Relaxed structures: R-3m B6P(0001) on P63/mmc Sc2O2S(0001)

1 cell of B6P(0001) on 3 of Sc2O2S(0001), with [2-1-10] along [1-100]; the film is strained by +2.3% and +2.3% in the plane and −0.7% along its normal. The learned potential PET-MAD placed the film on the substrate, for up to three pairs of terminations. DFT then relaxed up to 6 Å on each side of the interface, with the rest of the substrate held and the rest of the film rigid, and the same atoms of each slab alone.

The interface (60 B, 18 O, 10 P, 9 S and 18 Sc atoms), relaxed in r2SCAN+rVV10:
115
Lattice="0 6.1096 0 -5.2911 -3.0548 0 0 0 50.4" pbc="T T F"
O -1.766 -1.017 6.742
O -3.53 2.037 6.742
O -0.003 2.038 6.742
Sc -3.532 -2.037 7.319
Sc -1.768 1.018 7.319
Sc -0.004 4.072 7.319
S -3.531 -0.001 9.102
S -0.004 -0.001 9.102
S -1.768 3.054 9.102
Sc -3.531 -2.038 10.891
Sc -1.767 1.017 10.891
Sc -0.003 4.071 10.891
O -1.768 -1.019 11.406
O -3.532 2.036 11.406
O -0.004 2.036 11.406
O -3.527 -2.037 13.037
O -1.764 1.018 13.037
O 0 4.073 13.037
Sc -1.764 -1.018 13.56
Sc -3.527 2.037 13.56
Sc 0 2.036 13.56
S -3.527 0 15.353
S 0 0 15.353
S -1.764 3.055 15.353
Sc -1.764 -1.018 17.146
Sc -3.527 2.037 17.146
Sc 0 2.036 17.146
O -3.527 -2.037 17.669
O -1.764 1.018 17.669
O 0 4.073 17.669
O -1.771 -1.005 19.306
O -3.529 2.037 19.312
O -0.001 2.029 19.31
Sc -3.545 -2.029 19.8
Sc -5.289 1.027 19.812
Sc -1.77 1.007 19.792
S -1.749 3.099 21.535
S -3.57 0.018 21.692
S -5.274 3.014 21.702
Sc -1.798 1.147 23.209
Sc -3.396 4.028 23.347
Sc -0.096 4.005 23.392
O -5.039 -1.489 24.28
O -2.064 -0.495 24.374
O -2 2.922 24.406
B -1.811 0.277 25.57
B -0.296 1.314 25.575
B -1.834 2.188 25.613
P -4.845 1.246 25.998
B -0.438 -0.176 26.588
B -2.991 1.236 26.581
B -0.486 2.705 26.654
B -4.944 -1.791 27.265
B -2.122 -0.178 27.253
B -2.15 2.666 27.284
P -3.068 4.308 27.768
B -0.747 0.294 28.299
B -2.418 1.24 28.301
B -0.763 2.191 28.324
B -0.099 5.252 29.447
B -3.736 1.245 29.451
B -0.097 3.341 29.458
P -3.072 4.303 30.02
B -4.008 -0.166 30.5
B -4.027 2.67 30.502
B -1.183 4.29 30.502
B -3.2 1.258 31.178
B -0.355 2.878 31.179
B -0.375 5.714 31.179
P -1.309 1.246 31.672
B -4.283 0.294 32.223
B -4.288 2.202 32.223
B -0.646 4.299 32.225
B -3.625 -0.857 33.364
B -3.622 3.347 33.366
B -1.973 4.305 33.365
P -1.309 1.247 33.918
B -4.711 -1.82 34.411
B -2.263 -0.385 34.411
B -2.245 2.889 34.41
B -3.902 -0.396 35.088
B -3.882 2.878 35.089
B -1.436 4.312 35.087
P -4.837 1.246 35.581
B -4.173 -1.81 36.134
B -2.524 -0.852 36.133
B -2.519 3.349 36.132
B -1.859 0.292 37.275
B -0.209 1.25 37.274
B -1.861 2.198 37.274
P -4.836 1.247 37.828
B -0.481 -0.166 38.319
B -2.947 1.235 38.32
B -0.499 2.67 38.32
B -4.964 -1.797 38.997
B -2.118 -0.176 38.998
B -2.138 2.659 38.997
P -3.074 4.3 39.448
B -0.75 0.286 40.035
B -2.42 1.242 40.036
B -0.758 2.21 40.037
B -3.743 1.244 41.176
B -0.095 3.352 41.178
B -0.093 5.249 41.173
P -3.073 4.301 41.694
B -3.998 -0.208 42.211
B -3.997 2.701 42.206
B -1.223 4.301 42.209
B -3.109 1.248 42.871
B -0.41 2.805 42.872
B -0.409 5.798 42.868
P -1.31 1.246 43.552
B -4.37 0.441 43.761
B -4.369 2.057 43.757
B -0.478 4.305 43.759

The strained slab of R-3m B6P(0001) alone (60 B and 10 P atoms), relaxed in r2SCAN+rVV10:
70
Lattice="0 6.1096 0 -5.2911 -3.0548 0 0 0 32" pbc="T T F"
B -1.813 0.495 6.959
B -0.437 1.288 6.959
B -1.812 2.083 6.959
P -4.882 1.289 7.182
B -0.495 -0.203 7.856
B -3.076 1.29 7.856
B -0.492 2.779 7.856
B -4.973 -1.768 8.523
B -2.192 -0.159 8.523
B -2.189 2.738 8.523
P -3.118 -1.766 9.039
B -0.811 0.344 9.56
B -2.444 1.291 9.56
B -0.808 2.232 9.561
B -3.78 1.294 10.7
B -0.138 3.388 10.7
B -0.145 5.296 10.7
P -3.118 -1.766 11.276
B -4.053 -0.123 11.751
B -4.072 2.713 11.752
B -1.228 4.333 11.752
B -3.245 1.3 12.429
B -0.4 2.921 12.43
B -0.419 5.756 12.429
P -1.354 1.289 12.922
B -4.327 0.336 13.474
B -4.333 2.245 13.474
B -0.691 4.342 13.475
B -3.67 -0.814 14.615
B -3.667 3.389 14.617
B -2.017 4.347 14.616
P -1.354 1.289 15.169
B -4.755 -1.777 15.662
B -2.308 -0.342 15.662
B -2.29 2.931 15.661
B -3.947 -0.353 16.339
B -3.927 2.921 16.34
B -1.481 4.355 16.338
P -4.881 1.289 16.832
B -4.218 -1.768 17.385
B -2.569 -0.81 17.383
B -2.564 3.391 17.383
B -1.903 0.335 18.526
B -0.254 1.292 18.525
B -1.906 2.241 18.525
P -4.881 1.289 19.079
B -0.526 -0.123 19.57
B -2.992 1.278 19.571
B -0.544 2.713 19.571
B -5.008 -1.755 20.247
B -2.163 -0.134 20.249
B -2.183 2.702 20.248
P -3.119 -1.767 20.698
B -0.795 0.329 21.286
B -2.465 1.285 21.287
B -0.803 2.253 21.287
B -3.788 1.286 22.427
B -0.139 3.394 22.429
B -0.138 5.292 22.424
P -3.118 -1.766 22.945
B -4.043 -0.166 23.462
B -4.042 2.743 23.457
B -1.268 4.344 23.46
B -3.154 1.29 24.122
B -0.455 2.848 24.123
B -0.453 5.84 24.119
P -1.354 1.288 24.802
B -4.415 0.483 25.012
B -4.413 2.1 25.007
B -0.523 4.347 25.01
